Relaxed point defects in Bi2SnS4 (R-3m)

Each is one defect in a periodic cell, named by the atoms that it adds and removes. Nearby atoms may have rearranged, and its site needn't be the most stable one. Unless it was free, the lattice is the bulk crystal's, which may come from another functional.

Al in place of one Sn atom (AlBi14S28Sn6, atomic moments summing to 0.6 μB), relaxed in HSE06:
49
Lattice="-10.09 3.4953 0 -2.018 10.4859 0 0 -4.6604 -12.7135" pbc="T T T"
Sn -6.086 -1.173 -12.707
Sn -1.977 -1.215 -12.704
Sn -3.99 2.364 -12.705
Sn -5.992 5.815 -12.709
Sn -10.104 5.859 -12.712
Al -12.091 9.315 -12.706
S -2.002 3.812 -11.266
S -8.288 -0.122 -11.229
S -3.759 6.818 -11.25
S -4.008 -0.012 -11.047
S -10.087 3.492 -11.031
S -6.035 3.489 -11.039
S -8.046 6.982 -11.033
Bi -10.095 8.14 -9.251
Bi -10.038 1.145 -9.23
Bi -1.989 1.117 -9.208
Bi -5.989 1.191 -9.227
Bi -8.044 4.661 -9.194
Bi -4.008 4.687 -9.224
Bi -6.068 8.173 -9.24
S -7.992 9.287 -7.866
S -1.993 -1.091 -7.837
S -8.03 2.301 -7.827
S -4.073 2.31 -7.83
S -10.082 5.843 -7.828
S -1.995 5.823 -7.809
S -6.012 5.857 -7.824
S -6.07 3.448 -4.88
S -10.086 3.481 -4.894
S -2.001 3.462 -4.874
S -8.009 6.996 -4.873
S -4.051 7.003 -4.878
S -10.088 10.397 -4.865
S -4.089 0.019 -4.839
Bi -6.011 1.133 -3.464
Bi -1.986 1.163 -3.452
Bi -8.074 4.618 -3.479
Bi -4.038 4.643 -3.508
Bi -6.09 8.113 -3.477
Bi -10.091 8.188 -3.496
Bi -2.044 8.159 -3.473
S -4.035 2.325 -1.671
S -6.048 5.82 -1.664
S -1.997 5.814 -1.672
S -8.072 9.316 -1.657
S -8.321 2.487 -1.453
S -3.795 9.424 -1.475
S -10.079 5.492 -1.437
Sn -8.089 6.941 -0.001

W in place of one Bi atom (Bi13S28Sn7W, charge +3), loosely relaxed in r2SCAN+rVV10:
49
Lattice="-10.09 3.4953 0 -2.018 10.4859 0 0 -4.6604 -12.7135" pbc="T T T"
Sn -10.063 5.814 -12.702
Sn -6.058 5.839 -12.687
S -6.072 3.48 -10.976
S -8.074 7.019 -10.996
S -4.045 6.962 -10.955
S -8.042 -0.006 -10.897
S -3.741 0.199 -10.811
S -2.014 3.142 -10.82
S -10.384 3.68 -10.815
W -2.039 1.214 -9.344
Bi -8.096 4.631 -9.182
Bi -4.014 4.698 -9.184
Bi -10.115 1.205 -9.148
Bi -6.057 1.155 -9.147
Bi -10.126 8.17 -9.117
Bi -6.07 8.182 -9.146
S -2.02 -0.807 -7.978
S -3.678 2.168 -7.957
S -10.403 5.617 -7.955
S -6.049 5.845 -7.772
S -8.026 2.331 -7.743
S -2.06 5.899 -7.723
S -8.145 9.281 -7.718
S -4.038 0 -5.022
S -10.089 3.473 -4.983
S -6.044 3.485 -5.009
S -2.04 3.477 -5.017
S -8.095 6.956 -5.009
S -4.034 7.012 -4.985
S -10.086 10.468 -4.991
Bi -6.038 1.165 -3.598
Bi -2.031 1.158 -3.596
Bi -8.07 4.648 -3.609
Bi -4.019 4.648 -3.595
Bi -2.026 8.15 -3.572
Bi -10.092 8.164 -3.608
Bi -6.063 8.166 -3.593
S -8.02 2.349 -1.582
S -4.019 2.357 -1.639
S -10.106 5.762 -1.591
S -2.015 5.804 -1.619
S -6.077 5.892 -1.601
S -8.092 9.301 -1.638
S -4.026 9.291 -1.634
Sn -0.016 0.058 -0.052
Sn -6.076 3.456 -0.02
Sn -2.012 3.524 -0.014
Sn -7.997 6.997 -0.042
Sn -4.011 6.993 -0.017

W in place of one Bi atom (Bi13S28Sn7W, charge +1, atomic moments summing to 1.7 μB), loosely relaxed in r2SCAN+rVV10:
49
Lattice="-10.09 3.4953 0 -2.018 10.4859 0 0 -4.6604 -12.7135" pbc="T T T"
Sn -2.041 -1.139 -12.682
Sn -4.015 2.331 -12.669
Sn -10.094 5.825 -12.659
Sn -6.064 5.824 -12.702
S -8.055 -0.008 -10.984
S -6.081 3.478 -10.997
S -8.081 6.998 -11.017
S -4.031 6.975 -10.996
S -3.799 0.146 -10.846
S -1.982 3.205 -10.827
S -10.337 3.678 -10.83
W -2.021 1.189 -9.287
Bi -10.09 1.212 -9.159
Bi -4.006 4.698 -9.171
Bi -6.026 1.139 -9.136
Bi -8.107 4.644 -9.134
Bi -10.119 8.132 -9.126
Bi -6.06 8.18 -9.14
S -1.999 -0.838 -7.966
S -3.727 2.196 -7.965
S -10.355 5.668 -7.909
S -8.043 2.321 -7.712
S -6.021 5.83 -7.721
S -2.05 5.896 -7.725
S -8.086 9.287 -7.701
S -4.038 -0.009 -5.027
S -10.089 3.467 -4.99
S -6.046 3.472 -5.015
S -2.044 3.504 -5.008
S -8.104 6.981 -5.008
S -4.033 7.003 -4.983
S -10.106 10.464 -4.979
Bi -2.027 1.149 -3.586
Bi -6.042 1.171 -3.593
Bi -4.018 4.65 -3.578
Bi -8.077 4.653 -3.594
Bi -10.101 8.166 -3.578
Bi -6.08 8.173 -3.584
Bi -2.045 8.147 -3.55
S -4.034 2.336 -1.673
S -2.034 5.803 -1.658
S -8.07 9.294 -1.671
S -4.034 9.347 -1.692
S -8.01 2.379 -1.642
S -10.099 5.748 -1.638
S -6.099 5.867 -1.616
Sn -10.102 3.551 -0.06
Sn -6.086 3.473 -0.025
Sn -8.011 6.991 -0.03

W in place of one Bi atom (Bi13S28Sn7W, charge -1), loosely relaxed in r2SCAN+rVV10:
49
Lattice="-10.09 3.4953 0 -2.018 10.4859 0 0 -4.6604 -12.7135" pbc="T T T"
Sn -10.086 5.85 -12.657
Sn -6.075 5.801 -12.687
Sn -2.059 -1.129 -12.644
Sn -3.993 2.342 -12.619
S -8.08 -0.028 -11.024
S -6.126 3.518 -11.015
S -8.036 7.003 -11.04
S -4.016 6.955 -10.994
S -3.766 0.122 -10.864
S -1.991 3.204 -10.828
S -10.349 3.724 -10.836
Bi -10.099 1.221 -9.177
W -1.99 1.184 -9.218
Bi -6.025 1.127 -9.115
Bi -8.068 4.654 -9.103
Bi -3.969 4.673 -9.127
Bi -10.077 8.154 -9.11
Bi -6.024 8.157 -9.132
S -1.979 -0.805 -7.97
S -3.715 2.153 -7.992
S -10.355 5.693 -7.947
S -8.041 2.319 -7.72
S -6.007 5.842 -7.719
S -2.052 5.898 -7.728
S -8.053 9.302 -7.697
S -4.029 -0.013 -5.05
S -10.095 3.482 -4.979
S -6.045 3.451 -5.024
S -2.071 3.498 -5.009
S -8.131 6.996 -4.993
S -4.06 6.998 -4.974
S -10.115 10.435 -4.968
Bi -2.039 1.134 -3.586
Bi -6.049 1.164 -3.604
Bi -4.038 4.631 -3.567
Bi -8.078 4.663 -3.589
Bi -2.078 8.139 -3.551
Bi -10.122 8.163 -3.56
Bi -6.084 8.187 -3.573
S -4.055 2.348 -1.689
S -8 2.378 -1.684
S -10.092 5.719 -1.681
S -8.101 9.283 -1.674
S -4.034 9.331 -1.721
S -2.071 5.824 -1.649
S -6.118 5.893 -1.632
Sn -6.089 3.47 -0.05
Sn -10.073 3.561 -0.054
Sn -8.017 6.974 -0.012

W in place of one Bi atom (Bi13S28Sn7W, atomic moments summing to 2.6 μB), loosely relaxed in r2SCAN+rVV10:
49
Lattice="-10.09 3.4953 0 -2.018 10.4859 0 0 -4.6604 -12.7135" pbc="T T T"
Sn -2.037 -1.137 -12.664
Sn -4.018 2.335 -12.659
Sn -6.064 5.825 -12.687
Sn -10.097 5.818 -12.646
S -8.073 0.012 -11.04
S -6.08 3.495 -11.022
S -8.073 6.994 -11.035
S -4.014 6.971 -11.006
S -3.814 0.131 -10.876
S -2.009 3.24 -10.838
S -10.292 3.632 -10.846
W -2.008 1.176 -9.327
Bi -10.101 1.219 -9.146
Bi -6.005 1.162 -9.129
Bi -4.009 4.638 -9.135
Bi -8.097 4.665 -9.107
Bi -10.121 8.136 -9.123
Bi -6.028 8.182 -9.12
S -1.998 -0.86 -7.946
S -3.764 2.179 -7.944
S -10.356 5.689 -7.933
S -8.031 2.345 -7.711
S -2.042 5.846 -7.719
S -6.038 5.856 -7.694
S -8.073 9.297 -7.715
S -4.043 -0.013 -5.024
S -10.09 3.471 -4.989
S -6.043 3.476 -5.011
S -2.049 3.5 -4.997
S -8.11 6.989 -5.001
S -4.031 7.01 -4.987
S -10.112 10.459 -4.975
Bi -2.031 1.144 -3.584
Bi -6.045 1.17 -3.574
Bi -4.024 4.649 -3.566
Bi -8.074 4.655 -3.589
Bi -10.106 8.168 -3.563
Bi -6.073 8.174 -3.58
Bi -2.047 8.148 -3.546
S -4.042 2.347 -1.698
S -8.009 2.374 -1.657
S -10.093 5.747 -1.654
S -2.031 5.81 -1.67
S -8.072 9.312 -1.689
S -4.043 9.339 -1.705
S -6.1 5.86 -1.63
Sn -6.09 3.474 -0.018
Sn -10.093 3.55 -0.044
Sn -8.023 6.986 -0.016

W in place of one Bi atom (Bi13S28Sn7W, charge +2, atomic moments summing to 0.9 μB), relaxed in r2SCAN+rVV10:
49
Lattice="-10.09 3.4953 0 -2.018 10.4859 0 0 -4.6604 -12.7135" pbc="T T T"
Sn -2.036 -1.139 -12.704
Sn -4.018 2.334 -12.699
Sn -10.089 5.823 -12.67
Sn -6.063 5.83 -12.696
S -6.083 3.481 -10.973
S -8.089 6.998 -11.007
S -4.04 6.969 -10.974
S -8.026 -0.005 -10.939
S -3.766 0.157 -10.815
S -1.982 3.177 -10.817
S -10.364 3.671 -10.804
W -2.036 1.192 -9.3
Bi -8.105 4.637 -9.16
Bi -4.012 4.707 -9.189
Bi -6.044 1.123 -9.149
Bi -10.092 1.193 -9.149
Bi -10.124 8.13 -9.122
Bi -6.08 8.172 -9.137
S -2.002 -0.832 -7.987
S -3.689 2.181 -7.961
S -10.383 5.635 -7.911
S -8.033 2.317 -7.742
S -6.029 5.817 -7.746
S -2.057 5.881 -7.718
S -8.107 9.281 -7.703
S -4.038 0 -5.022
S -10.091 3.456 -4.987
S -6.053 3.464 -5.01
S -2.035 3.487 -5.008
S -8.092 6.963 -5.006
S -4.033 7.007 -4.984
S -10.096 10.459 -4.982
Bi -2.03 1.148 -3.584
Bi -6.038 1.159 -3.592
Bi -8.075 4.641 -3.602
Bi -4.018 4.647 -3.588
Bi -2.037 8.145 -3.561
Bi -10.095 8.157 -3.591
Bi -6.075 8.167 -3.584
S -4.021 2.346 -1.659
S -8.069 9.293 -1.653
S -4.023 9.324 -1.661
S -8.018 2.372 -1.601
S -10.104 5.758 -1.601
S -2.038 5.776 -1.645
S -6.091 5.87 -1.615
Sn -0.018 0.053 -0.058
Sn -6.085 3.468 -0.018
Sn -8.004 6.999 -0.038

W in place of one Bi atom (Bi13S28Sn7W, charge +3), loosely relaxed in HSE06:
49
Lattice="-10.09 3.4953 0 -2.018 10.4859 0 0 -4.6604 -12.7135" pbc="T T T"
Sn -10.059 5.81 -12.703
Sn -6.059 5.838 -12.685
S -6.079 3.486 -10.977
S -4.046 6.947 -10.95
S -8.071 7.021 -11.003
S -8.035 -0.011 -10.89
S -3.731 0.206 -10.813
S -2.018 3.134 -10.823
S -10.396 3.686 -10.812
W -2.049 1.229 -9.386
Bi -10.123 1.206 -9.17
Bi -6.068 1.153 -9.181
Bi -8.101 4.629 -9.205
Bi -4.01 4.71 -9.205
Bi -6.063 8.188 -9.164
Bi -10.127 8.173 -9.141
S -2.013 -0.804 -8.034
S -3.665 2.16 -8.008
S -10.41 5.608 -8.01
S -8.026 2.33 -7.804
S -6.041 5.848 -7.836
S -2.059 5.903 -7.777
S -8.151 9.282 -7.777
S -4.041 0.001 -4.956
S -2.044 3.481 -4.953
S -10.084 3.469 -4.919
S -6.054 3.485 -4.946
S -8.092 6.964 -4.94
S -4.027 7.003 -4.926
S -10.086 10.457 -4.938
Bi -6.036 1.165 -3.573
Bi -2.033 1.159 -3.573
Bi -4.015 4.636 -3.572
Bi -8.073 4.652 -3.583
Bi -2.031 8.145 -3.552
Bi -10.09 8.172 -3.578
Bi -6.055 8.168 -3.565
S -8.01 2.347 -1.574
S -4.014 2.357 -1.643
S -10.111 5.753 -1.585
S -2.02 5.799 -1.619
S -6.077 5.907 -1.598
S -8.096 9.303 -1.634
S -4.021 9.286 -1.635
Sn -10.105 3.561 -0.068
Sn -7.983 7 -0.052
Sn -6.083 3.446 -0.024
Sn -2.015 3.526 -0.024
Sn -4.017 6.993 -0.025

W in place of one Bi atom (Bi13S28Sn7W, charge +2, atomic moments summing to 0.9 μB), loosely relaxed in HSE06:
49
Lattice="-10.09 3.4953 0 -2.018 10.4859 0 0 -4.6604 -12.7135" pbc="T T T"
Sn -4.022 2.332 -12.698
Sn -10.082 5.822 -12.662
Sn -6.07 5.827 -12.696
S -6.082 3.486 -10.981
S -8.096 6.998 -11.005
S -4.039 6.952 -10.976
S -8.02 -0.001 -10.928
S -3.76 0.157 -10.819
S -1.982 3.169 -10.825
S -10.376 3.682 -10.807
W -2.044 1.188 -9.338
Bi -6.051 1.118 -9.179
Bi -10.1 1.192 -9.174
Bi -8.106 4.632 -9.176
Bi -4.01 4.717 -9.212
Bi -6.067 8.18 -9.159
Bi -10.13 8.119 -9.144
S -2.004 -0.836 -8.031
S -3.669 2.171 -8.013
S -10.374 5.636 -7.975
S -8.035 2.308 -7.802
S -6.027 5.824 -7.804
S -2.059 5.888 -7.775
S -8.1 9.282 -7.767
S -4.048 0 -4.953
S -10.087 3.453 -4.919
S -6.059 3.467 -4.947
S -2.038 3.494 -4.946
S -8.096 6.974 -4.942
S -4.026 6.998 -4.926
S -10.093 10.454 -4.93
Bi -2.034 1.148 -3.56
Bi -6.042 1.164 -3.563
Bi -8.073 4.648 -3.574
Bi -4.009 4.639 -3.561
Bi -10.097 8.172 -3.562
Bi -6.076 8.168 -3.559
Bi -2.044 8.14 -3.546
S -4.015 2.349 -1.658
S -8.064 9.29 -1.656
S -4.022 9.329 -1.663
S -8.013 2.374 -1.595
S -10.105 5.751 -1.604
S -2.039 5.777 -1.637
S -6.099 5.876 -1.611
Sn -0.018 0.064 -0.072
Sn -6.098 3.461 -0.025
Sn -2.035 3.523 -0.002
Sn -7.991 6.995 -0.048

W in place of one Bi atom (Bi13S28Sn7W, charge +1, atomic moments summing to 1.8 μB), relaxed in HSE06:
49
Lattice="-10.09 3.4953 0 -2.018 10.4859 0 0 -4.6604 -12.7135" pbc="T T T"
Sn -2.044 -1.14 -12.684
Sn -4.023 2.332 -12.666
Sn -6.067 5.822 -12.7
Sn -10.085 5.824 -12.647
S -8.06 -0.004 -10.991
S -6.074 3.481 -11.011
S -8.091 6.993 -11.019
S -4.031 6.97 -10.998
S -3.802 0.144 -10.861
S -1.98 3.2 -10.834
S -10.345 3.683 -10.836
W -2.029 1.183 -9.352
Bi -6.026 1.143 -9.163
Bi -10.089 1.209 -9.175
Bi -4.007 4.698 -9.183
Bi -6.047 8.192 -9.154
Bi -8.117 4.651 -9.145
Bi -10.118 8.121 -9.147
S -2 -0.843 -8.011
S -3.733 2.184 -8.019
S -10.341 5.677 -7.965
S -8.046 2.321 -7.77
S -6.015 5.841 -7.781
S -2.047 5.891 -7.778
S -8.071 9.295 -7.759
S -4.05 -0.009 -4.967
S -6.052 3.47 -4.951
S -10.086 3.46 -4.926
S -2.043 3.51 -4.944
S -8.106 6.991 -4.943
S -4.027 6.995 -4.928
S -10.103 10.458 -4.93
Bi -2.032 1.141 -3.56
Bi -6.042 1.172 -3.562
Bi -4.008 4.639 -3.554
Bi -8.078 4.657 -3.568
Bi -10.101 8.182 -3.551
Bi -6.078 8.177 -3.559
Bi -2.052 8.14 -3.534
S -4.03 2.341 -1.676
S -2.034 5.8 -1.652
S -8.062 9.297 -1.67
S -4.039 9.349 -1.699
S -8.006 2.382 -1.634
S -10.094 5.737 -1.641
S -6.108 5.872 -1.611
Sn -10.099 3.567 -0.069
Sn -6.105 3.467 -0.026
Sn -7.994 6.982 -0.035

W in place of one Bi atom (Bi13S28Sn7W, atomic moments summing to 2.7 μB), loosely relaxed in HSE06:
49
Lattice="-10.09 3.4953 0 -2.018 10.4859 0 0 -4.6604 -12.7135" pbc="T T T"
Sn -2.037 -1.136 -12.663
Sn -4.014 2.338 -12.655
Sn -6.064 5.822 -12.681
Sn -10.09 5.813 -12.637
S -8.075 0.005 -11.072
S -6.06 3.486 -11.034
S -8.094 6.977 -11.048
S -4.016 6.997 -11.02
S -3.815 0.135 -10.884
S -10.291 3.629 -10.85
S -2.008 3.249 -10.842
W -2.01 1.173 -9.383
Bi -10.112 1.215 -9.162
Bi -6.002 1.164 -9.152
Bi -10.125 8.124 -9.151
Bi -4.008 4.629 -9.143
Bi -8.112 4.667 -9.126
Bi -6.027 8.18 -9.135
S -2.005 -0.897 -7.991
S -3.8 2.197 -7.984
S -10.319 5.709 -7.973
S -8.043 2.346 -7.764
S -2.036 5.832 -7.763
S -8.061 9.306 -7.766
S -6.038 5.859 -7.742
S -4.051 -0.011 -4.965
S -6.047 3.478 -4.953
S -10.089 3.463 -4.932
S -2.044 3.512 -4.938
S -8.112 7.002 -4.944
S -4.027 6.998 -4.938
S -10.109 10.457 -4.928
Bi -2.032 1.138 -3.554
Bi -8.078 4.661 -3.565
Bi -6.073 8.18 -3.55
Bi -6.043 1.175 -3.543
Bi -4.013 4.637 -3.541
Bi -2.058 8.14 -3.528
Bi -10.1 8.188 -3.536
S -4.034 2.339 -1.705
S -8.002 2.385 -1.651
S -10.083 5.734 -1.653
S -2.034 5.812 -1.671
S -8.06 9.322 -1.692
S -4.051 9.344 -1.722
S -6.109 5.864 -1.624
Sn -6.11 3.468 -0.022
Sn -10.092 3.572 -0.044
Sn -8.003 6.969 -0.017

W in place of one Bi atom (Bi13S28Sn7W, charge -1), loosely relaxed in HSE06:
49
Lattice="-10.09 3.4953 0 -2.018 10.4859 0 0 -4.6604 -12.7135" pbc="T T T"
Sn -6.076 5.806 -12.679
Sn -2.053 -1.127 -12.64
Sn -3.997 2.341 -12.612
Sn -10.083 5.839 -12.639
S -8.084 -0.03 -11.038
S -6.132 3.524 -11.03
S -8.037 7.006 -11.042
S -4.013 6.961 -11.005
S -3.755 0.123 -10.881
S -10.345 3.72 -10.854
S -1.995 3.2 -10.846
W -1.985 1.181 -9.277
Bi -6.013 1.13 -9.154
Bi -10.099 1.23 -9.215
Bi -3.969 4.662 -9.168
Bi -10.093 8.145 -9.158
Bi -6.015 8.166 -9.169
Bi -8.088 4.648 -9.143
S -1.979 -0.799 -8.033
S -3.706 2.142 -8.046
S -10.365 5.697 -8.01
S -8.033 2.321 -7.783
S -6.01 5.848 -7.795
S -2.054 5.894 -7.796
S -8.056 9.297 -7.77
S -4.035 -0.019 -4.974
S -10.097 3.476 -4.917
S -6.054 3.455 -4.946
S -2.07 3.5 -4.938
S -8.131 7.009 -4.927
S -4.056 6.991 -4.914
S -10.113 10.433 -4.913
Bi -6.051 1.166 -3.56
Bi -2.036 1.131 -3.542
Bi -4.029 4.628 -3.525
Bi -8.092 4.668 -3.544
Bi -2.08 8.134 -3.512
Bi -10.117 8.173 -3.52
Bi -6.083 8.183 -3.531
S -4.053 2.348 -1.685
S -7.997 2.381 -1.67
S -10.085 5.715 -1.675
S -8.092 9.283 -1.665
S -4.042 9.333 -1.721
S -2.071 5.832 -1.641
S -6.121 5.889 -1.625
Sn -10.069 3.569 -0.054
Sn -6.094 3.471 -0.045
Sn -8.01 6.968 -0.01

V in place of one Bi atom (Bi13S28Sn7V, charge +2, atomic moments summing to 1.8 μB), loosely relaxed in r2SCAN+rVV10:
49
Lattice="-10.09 3.4953 0 -2.018 10.4859 0 0 -4.6604 -12.7135" pbc="T T T"
Sn -0.032 -4.585 -12.705
Sn -6.105 -1.211 -12.683
Sn -2.036 -1.144 -12.702
Sn -8.031 2.267 -12.694
Sn -6.039 5.812 -12.7
Sn -4.061 2.339 -12.642
Sn -10.113 5.804 -12.648
S -8.271 6.903 -11.144
S -8.04 -0.019 -11.04
S -1.889 3.243 -10.99
S -6.003 3.468 -11.044
S -10.356 3.773 -10.952
S -3.994 6.998 -11.028
S -3.807 0.176 -10.887
V -2.001 1.209 -9.466
Bi -10.094 1.144 -9.105
Bi -5.956 1.163 -9.1
Bi -8.141 4.644 -9.086
Bi -4.032 4.637 -9.142
Bi -10.1 8.091 -9.112
Bi -5.972 8.239 -9.129
S -2.013 -0.914 -7.979
S -3.724 2.214 -7.973
S -10.305 5.686 -7.914
S -6.017 5.829 -7.759
S -8.027 2.337 -7.712
S -2.044 5.869 -7.703
S -8.021 9.296 -7.717
S -4.069 -0.033 -5.007
S -10.078 3.462 -5
S -6 3.497 -4.975
S -2.078 3.566 -4.992
S -8.103 6.923 -5.016
S -4.065 7.058 -4.966
S -10.105 10.485 -4.973
Bi -6.051 1.145 -3.555
Bi -2.055 1.148 -3.59
Bi -4.046 4.623 -3.566
Bi -8.102 4.711 -3.622
Bi -10.131 8.188 -3.563
Bi -6.04 8.154 -3.577
Bi -2.042 8.192 -3.563
S -3.984 2.36 -1.717
S -4.096 9.385 -1.741
S -10.104 5.751 -1.647
S -1.85 5.849 -1.574
S -6.163 5.878 -1.591
S -8.236 9.415 -1.526
S -10.019 12.627 -1.458

V in place of one Bi atom (Bi13S28Sn7V, atomic moments summing to 1.8 μB), loosely relaxed in r2SCAN+rVV10:
49
Lattice="-10.09 3.4953 0 -2.018 10.4859 0 0 -4.6604 -12.7135" pbc="T T T"
Sn -6.079 -1.171 -12.703
Sn -2.031 -1.138 -12.658
Sn -6.058 5.826 -12.694
Sn -4.018 2.325 -12.646
Sn -10.099 5.821 -12.635
S -8.055 -0.001 -11.029
S -6.062 3.476 -11.014
S -8.093 6.995 -11.023
S -4.025 6.987 -11.014
S -3.887 0.102 -10.917
S -1.986 3.254 -10.861
S -10.29 3.642 -10.867
V -2.015 1.189 -9.329
Bi -10.108 1.229 -9.142
Bi -5.991 1.151 -9.131
Bi -4.003 4.649 -9.147
Bi -8.136 4.673 -9.111
Bi -10.127 8.1 -9.122
Bi -6.024 8.201 -9.126
S -2.003 -0.855 -7.97
S -3.748 2.196 -7.971
S -10.335 5.69 -7.911
S -8.055 2.34 -7.715
S -6.026 5.839 -7.716
S -2.043 5.866 -7.722
S -8.064 9.296 -7.709
S -4.045 -0.008 -5.01
S -10.09 3.465 -4.985
S -6.044 3.469 -5.009
S -2.043 3.51 -4.999
S -8.107 6.986 -5.004
S -4.035 7.002 -4.984
S -10.106 10.465 -4.978
Bi -6.048 1.172 -3.566
Bi -2.026 1.151 -3.573
Bi -8.074 4.649 -3.581
Bi -4.02 4.656 -3.566
Bi -10.101 8.168 -3.564
Bi -6.078 8.167 -3.572
Bi -2.038 8.146 -3.539
S -4.03 2.33 -1.69
S -8.036 2.376 -1.664
S -10.088 5.754 -1.652
S -2.03 5.805 -1.674
S -8.062 9.305 -1.684
S -4.047 9.352 -1.705
S -6.098 5.855 -1.628
Sn -10.088 3.544 -0.035
Sn -8.022 6.986 -0.007

V in place of one Bi atom (Bi13S28Sn7V, charge -2, atomic moments summing to 3.2 μB), loosely relaxed in r2SCAN+rVV10:
49
Lattice="-10.09 3.4953 0 -2.018 10.4859 0 0 -4.6604 -12.7135" pbc="T T T"
Sn -6.072 -1.163 -12.706
Sn -8.035 2.312 -12.699
Sn -6.059 5.827 -12.677
Sn -2.02 -1.138 -12.646
Sn -4.016 2.335 -12.644
Sn -10.101 5.818 -12.631
S -8.063 -0.001 -11.09
S -3.909 0.076 -10.968
S -6.061 3.502 -11.035
S -8.081 6.996 -11.044
S -4.012 6.992 -11.038
S -2.007 3.314 -10.912
S -10.228 3.596 -10.933
V -1.992 1.18 -9.348
Bi -10.107 1.232 -9.135
Bi -5.974 1.173 -9.134
Bi -3.994 4.6 -9.121
Bi -8.116 4.702 -9.097
Bi -10.108 8.113 -9.133
Bi -5.985 8.194 -9.116
S -1.995 -0.927 -7.932
S -3.832 2.206 -7.922
S -10.273 5.744 -7.908
S -8.044 2.359 -7.73
S -2.03 5.827 -7.733
S -6.039 5.857 -7.711
S -8.041 9.316 -7.737
S -4.048 -0.01 -4.998
S -10.101 3.47 -4.966
S -6.054 3.464 -4.986
S -2.05 3.513 -4.971
S -8.119 6.999 -4.976
S -4.048 6.993 -4.967
S -10.108 10.449 -4.958
Bi -2.046 1.148 -3.552
Bi -8.088 4.653 -3.57
Bi -6.083 8.168 -3.559
Bi -6.054 1.157 -3.539
Bi -4.038 4.644 -3.546
Bi -2.053 8.144 -3.53
Bi -10.112 8.168 -3.53
S -4.04 2.33 -1.714
S -8.04 2.367 -1.689
S -10.08 5.749 -1.669
S -2.04 5.821 -1.677
S -6.104 5.861 -1.66
S -8.078 9.317 -1.694
S -4.058 9.342 -1.719
Sn -10.079 3.535 -0.013

V in place of one Bi atom (Bi13S28Sn7V, charge -1, atomic moments summing to 2.6 μB), loosely relaxed in r2SCAN+rVV10:
49
Lattice="-10.09 3.4953 0 -2.018 10.4859 0 0 -4.6604 -12.7135" pbc="T T T"
Sn -6.082 -1.168 -12.702
Sn -8.032 2.31 -12.709
Sn -6.06 5.825 -12.684
Sn -2.023 -1.133 -12.644
Sn -4.016 2.327 -12.635
Sn -10.103 5.815 -12.616
S -8.069 0.003 -11.091
S -6.052 3.486 -11.035
S -8.094 6.98 -11.038
S -4.025 7.009 -11.027
S -3.909 0.084 -10.945
S -2.008 3.325 -10.896
S -10.228 3.58 -10.904
V -2.005 1.179 -9.326
Bi -10.118 1.225 -9.118
Bi -5.983 1.164 -9.113
Bi -4.004 4.6 -9.103
Bi -8.131 4.696 -9.079
Bi -10.12 8.104 -9.116
Bi -6 8.191 -9.091
S -2 -0.947 -7.911
S -3.848 2.218 -7.899
S -10.269 5.743 -7.881
S -8.056 2.357 -7.708
S -2.032 5.814 -7.708
S -6.041 5.851 -7.694
S -8.047 9.311 -7.709
S -4.049 -0.012 -5.021
S -10.091 3.475 -4.989
S -6.052 3.477 -5.01
S -2.038 3.511 -4.996
S -8.106 6.996 -5.005
S -4.04 6.999 -4.995
S -10.112 10.463 -4.983
Bi -2.035 1.148 -3.578
Bi -6.04 1.167 -3.561
Bi -4.025 4.649 -3.567
Bi -8.074 4.663 -3.588
Bi -2.048 8.147 -3.551
Bi -10.096 8.171 -3.557
Bi -6.071 8.174 -3.572
S -4.034 2.334 -1.723
S -8.036 2.369 -1.687
S -10.089 5.761 -1.682
S -6.093 5.847 -1.659
S -2.027 5.818 -1.701
S -8.065 9.325 -1.71
S -4.059 9.343 -1.729
Sn -10.084 3.549 -0.02

V in place of one Bi atom (Bi13S28Sn7V, charge +1, atomic moments summing to 1 μB), loosely relaxed in r2SCAN+rVV10:
49
Lattice="-10.09 3.4953 0 -2.018 10.4859 0 0 -4.6604 -12.7135" pbc="T T T"
Sn -6.1 -1.176 -12.709
Sn -2.037 -1.138 -12.678
Sn -4.025 2.337 -12.667
Sn -6.067 5.832 -12.696
Sn -10.104 5.825 -12.63
S -8.04 0.005 -10.999
S -6.06 3.487 -11.007
S -8.12 7.001 -11.013
S -4.032 6.989 -11
S -3.828 0.132 -10.882
S -1.993 3.237 -10.84
S -10.361 3.667 -10.822
V -2.033 1.196 -9.369
Bi -6.005 1.146 -9.129
Bi -10.128 1.213 -9.119
Bi -8.14 4.672 -9.109
Bi -4.015 4.659 -9.146
Bi -10.138 8.103 -9.107
Bi -6.025 8.215 -9.11
S -2.01 -0.849 -7.953
S -3.714 2.179 -7.975
S -10.357 5.672 -7.913
S -8.041 2.334 -7.731
S -6.041 5.834 -7.728
S -2.066 5.871 -7.704
S -8.074 9.306 -7.705
S -4.05 0 -5.02
S -10.086 3.457 -4.973
S -6.05 3.476 -5.011
S -2.042 3.521 -5.005
S -8.113 6.973 -5.013
S -4.041 7.021 -4.985
S -10.097 10.471 -4.975
Bi -6.041 1.17 -3.579
Bi -2.04 1.156 -3.589
Bi -8.073 4.654 -3.603
Bi -4.017 4.657 -3.586
Bi -2.046 8.147 -3.552
Bi -10.101 8.172 -3.58
Bi -6.082 8.18 -3.585
S -4.006 2.361 -1.678
S -2.035 5.779 -1.657
S -8.075 9.322 -1.673
S -4.054 9.353 -1.703
S -8.027 2.365 -1.63
S -10.104 5.754 -1.627
S -6.111 5.878 -1.62
Sn -10.091 3.56 -0.037
Sn -8.005 6.986 -0.017
